Relaxed structures from a DFT study of Ni at the (10-11)[1-210] symmetric tilt grain boundary in hcp Ru

They can include metastable forms and reference structures, such as a clean host or a free molecule. Learned potentials proposed many of the starting structures, and made any amorphous part.

A bicrystal and its third vector (NiRu139), relaxed in r2SCAN:
140
Lattice="6.7603 -4.8633 0 6.7603 4.8633 0 0 0 28.8303" pbc="T T T"
Ru 6.082 -2.668 0
Ru 8.787 -2.668 0
Ru 2.026 -0.426 0
Ru 4.73 -0.426 0
Ru 7.434 -0.428 0
Ru 10.139 -0.426 0
Ru 12.843 -0.426 0
Ru 4.731 2.196 0
Ru 7.434 2.196 0
Ru 10.138 2.196 0
Ru 7.434 -4.098 1.888
Ru 3.378 0.765 1.887
Ru 6.082 0.765 1.887
Ru 8.787 0.765 1.887
Ru 11.491 0.765 1.887
Ru 4.73 -1.521 2.276
Ru 7.434 -1.52 2.277
Ru 10.138 -1.521 2.276
Ru 6.082 3.343 2.276
Ru 8.787 3.343 2.276
Ru 6.082 -3.009 3.976
Ru 8.786 -3.009 3.976
Ru 4.73 1.853 3.976
Ru 7.434 1.854 3.978
Ru 10.139 1.853 3.976
Ru 0.674 -0.392 4.296
Ru 3.377 -0.394 4.296
Ru 6.081 -0.393 4.296
Ru 8.787 -0.393 4.296
Ru 11.491 -0.393 4.295
Ru 4.729 -1.878 6.018
Ru 7.434 -1.877 6.018
Ru 10.139 -1.878 6.018
Ru 6.082 2.985 6.017
Ru 8.787 2.985 6.017
Ru 6.08 -4.122 6.362
Ru 2.028 0.741 6.362
Ru 4.73 0.742 6.363
Ru 7.434 0.741 6.364
Ru 10.138 0.742 6.363
Ru 3.379 -0.751 8.072
Ru 6.082 -0.753 8.069
Ru 8.787 -0.753 8.069
Ru 11.489 -0.751 8.072
Ru 7.434 4.114 8.062
Ru 4.732 -2.996 8.412
Ru 7.434 -3.001 8.417
Ru 3.376 1.867 8.412
Ru 6.083 1.869 8.411
Ru 8.785 1.869 8.411
Ru 2.023 0.383 10.135
Ru 4.73 0.38 10.136
Ru 7.434 0.382 10.129
Ru 10.138 0.38 10.136
Ru 12.845 0.383 10.134
Ru 7.434 2.996 10.449
Ru 3.368 -1.856 10.463
Ru 6.085 -1.87 10.456
Ru 8.783 -1.87 10.456
Ru 4.739 3.007 10.463
Ru 4.735 -3.354 12.146
Ru 3.373 1.51 12.146
Ru 6.082 1.51 12.148
Ru 8.786 1.51 12.148
Ru 7.434 -3.341 12.181
Ru 2.019 -0.773 12.536
Ru 4.726 -0.767 12.533
Ru 7.434 -0.778 12.545
Ru 10.142 -0.767 12.533
Ru 6.088 4.091 12.535
Ru 3.373 -2.205 14.415
Ru 6.121 -2.21 14.415
Ru 8.747 -2.21 14.415
Ni 0.673 0.381 14.415
Ru 3.354 0.417 14.415
Ru 6.065 0.415 14.415
Ru 8.802 0.415 14.415
Ru 11.514 0.417 14.415
Ru 4.734 2.658 14.415
Ru 7.434 2.65 14.415
Ru 2.019 -0.772 16.295
Ru 4.726 -0.768 16.297
Ru 7.434 -0.778 16.285
Ru 10.141 -0.768 16.297
Ru 6.088 4.091 16.295
Ru 7.434 -3.34 16.649
Ru 4.734 -3.353 16.684
Ru 3.373 1.51 16.684
Ru 6.082 1.511 16.682
Ru 8.785 1.511 16.682
Ru 3.368 -1.856 18.367
Ru 6.085 -1.87 18.375
Ru 8.783 -1.87 18.375
Ru 4.739 3.007 18.367
Ru 7.434 2.996 18.382
Ru 2.023 0.383 18.696
Ru 4.729 0.38 18.694
Ru 7.434 0.381 18.701
Ru 10.138 0.38 18.694
Ru 12.845 0.383 18.696
Ru 4.731 -2.997 20.419
Ru 7.434 -3.002 20.414
Ru 3.376 1.866 20.419
Ru 6.083 1.868 20.419
Ru 8.785 1.868 20.419
Ru 3.379 -0.752 20.759
Ru 6.081 -0.754 20.762
Ru 8.786 -0.754 20.762
Ru 11.489 -0.752 20.759
Ru 7.434 4.114 20.769
Ru 6.08 -4.122 22.468
Ru 2.028 0.742 22.468
Ru 4.73 0.742 22.467
Ru 7.434 0.742 22.466
Ru 10.138 0.742 22.467
Ru 4.73 -1.877 22.813
Ru 7.434 -1.876 22.813
Ru 10.139 -1.877 22.813
Ru 6.082 2.986 22.814
Ru 8.787 2.986 22.814
Ru 0.674 -0.392 24.535
Ru 3.378 -0.393 24.536
Ru 6.082 -0.393 24.535
Ru 8.787 -0.393 24.535
Ru 11.491 -0.393 24.536
Ru 6.082 -3.01 24.855
Ru 8.786 -3.01 24.855
Ru 4.73 1.853 24.854
Ru 7.434 1.853 24.853
Ru 10.138 1.853 24.854
Ru 4.73 -1.522 26.555
Ru 7.434 -1.521 26.554
Ru 10.138 -1.522 26.555
Ru 6.082 3.341 26.555
Ru 8.787 3.341 26.555
Ru 7.434 -4.098 26.944
Ru 3.378 0.765 26.944
Ru 6.082 0.765 26.944
Ru 8.787 0.765 26.944
Ru 11.491 0.765 26.944

A bicrystal and its third vector (NiRu83), relaxed in r2SCAN:
84
Lattice="4.0562 -4.8633 0 4.0562 4.8633 0 0 0.0002 28.8101" pbc="T T T"
Ru 3.38 -2.665 0.001
Ru 2.029 -0.422 0.001
Ru 4.732 -0.423 0.001
Ru 7.436 -0.423 0.001
Ru 2.028 2.199 0
Ru 4.732 2.199 0.001
Ru 0.676 0.769 1.889
Ru 3.38 0.77 1.89
Ru 6.084 0.771 1.889
Ru 2.028 -1.516 2.278
Ru 4.732 -1.516 2.276
Ru 3.38 3.347 2.278
Ru 3.38 -3.005 3.977
Ru 2.028 1.858 3.977
Ru 4.732 1.857 3.98
Ru 0.676 -0.391 4.295
Ru 3.381 -0.389 4.298
Ru 6.084 -0.389 4.298
Ru 2.029 -1.875 6.019
Ru 4.732 -1.873 6.021
Ru 3.379 2.988 6.019
Ru 2.028 0.747 6.365
Ru 4.732 0.743 6.364
Ru 7.436 0.747 6.364
Ru 0.676 -0.745 8.063
Ru 3.381 -0.749 8.075
Ru 6.084 -0.748 8.075
Ru 4.732 -3.001 8.412
Ru 3.38 1.875 8.415
Ru 6.084 1.875 8.415
Ru 2.025 0.383 10.137
Ru 4.732 0.392 10.131
Ru 7.439 0.383 10.137
Ru 4.732 2.998 10.449
Ru 3.378 -1.857 10.467
Ru 6.086 -1.857 10.467
Ru 3.376 1.511 12.144
Ru 6.088 1.511 12.144
Ru 4.732 -3.337 12.179
Ru 2.022 -0.76 12.53
Ru 4.732 -0.778 12.542
Ru 7.443 -0.76 12.53
Ru 3.407 -2.207 14.405
Ru 6.058 -2.207 14.406
Ni 0.677 0.382 14.407
Ru 3.365 0.419 14.406
Ru 6.1 0.418 14.407
Ru 4.731 2.656 14.408
Ru 2.022 -0.76 16.284
Ru 4.732 -0.777 16.271
Ru 7.444 -0.76 16.283
Ru 4.733 -3.337 16.634
Ru 3.377 1.512 16.668
Ru 6.088 1.511 16.669
Ru 3.379 -1.857 18.346
Ru 6.086 -1.857 18.346
Ru 4.733 2.998 18.364
Ru 2.025 0.383 18.676
Ru 4.733 0.392 18.682
Ru 7.44 0.383 18.676
Ru 4.732 -3.001 20.401
Ru 3.381 1.875 20.398
Ru 6.084 1.875 20.398
Ru 0.677 -0.745 20.749
Ru 3.381 -0.748 20.738
Ru 6.084 -0.748 20.738
Ru 2.028 0.747 22.449
Ru 4.732 0.743 22.449
Ru 7.437 0.747 22.448
Ru 2.029 -1.875 22.793
Ru 4.732 -1.872 22.792
Ru 3.379 2.989 22.794
Ru 0.676 -0.391 24.517
Ru 3.38 -0.389 24.515
Ru 6.084 -0.389 24.516
Ru 3.38 -3.005 24.836
Ru 2.028 1.858 24.836
Ru 4.732 1.857 24.833
Ru 2.028 -1.516 26.535
Ru 4.732 -1.517 26.537
Ru 3.38 3.347 26.535
Ru 0.676 0.769 26.924
Ru 3.38 0.771 26.923
Ru 6.084 0.771 26.923

A bicrystal and its third vector (NiRu27), relaxed in r2SCAN:
28
Lattice="2.7041 0 0 -1.352 4.8633 0 0 -0.0001 28.6467" pbc="T T T"
Ru 2.025 2.194 0.001
Ru 0.673 4.441 0.001
Ru 0.673 0.766 1.891
Ru 0.673 3.341 2.274
Ru 2.025 1.855 3.979
Ru -0.679 4.472 4.293
Ru 0.673 2.992 6.018
Ru 2.025 0.747 6.364
Ru -0.679 4.117 8.073
Ru 0.673 1.868 8.408
Ru 2.025 0.387 10.128
Ru -0.679 3.007 10.467
Ru 0.673 1.53 12.155
Ru 0.673 4.113 12.516
Ni 0.673 0.381 14.324
Ru -0.679 2.611 14.324
Ru 0.673 4.113 16.133
Ru 0.673 1.53 16.494
Ru -0.679 3.007 18.182
Ru 2.025 0.387 18.52
Ru 0.673 1.868 20.24
Ru -0.679 4.117 20.576
Ru 2.025 0.747 22.285
Ru 0.673 2.992 22.631
Ru -0.679 4.472 24.356
Ru 2.025 1.856 24.67
Ru 0.673 3.341 26.374
Ru 0.673 0.766 26.758
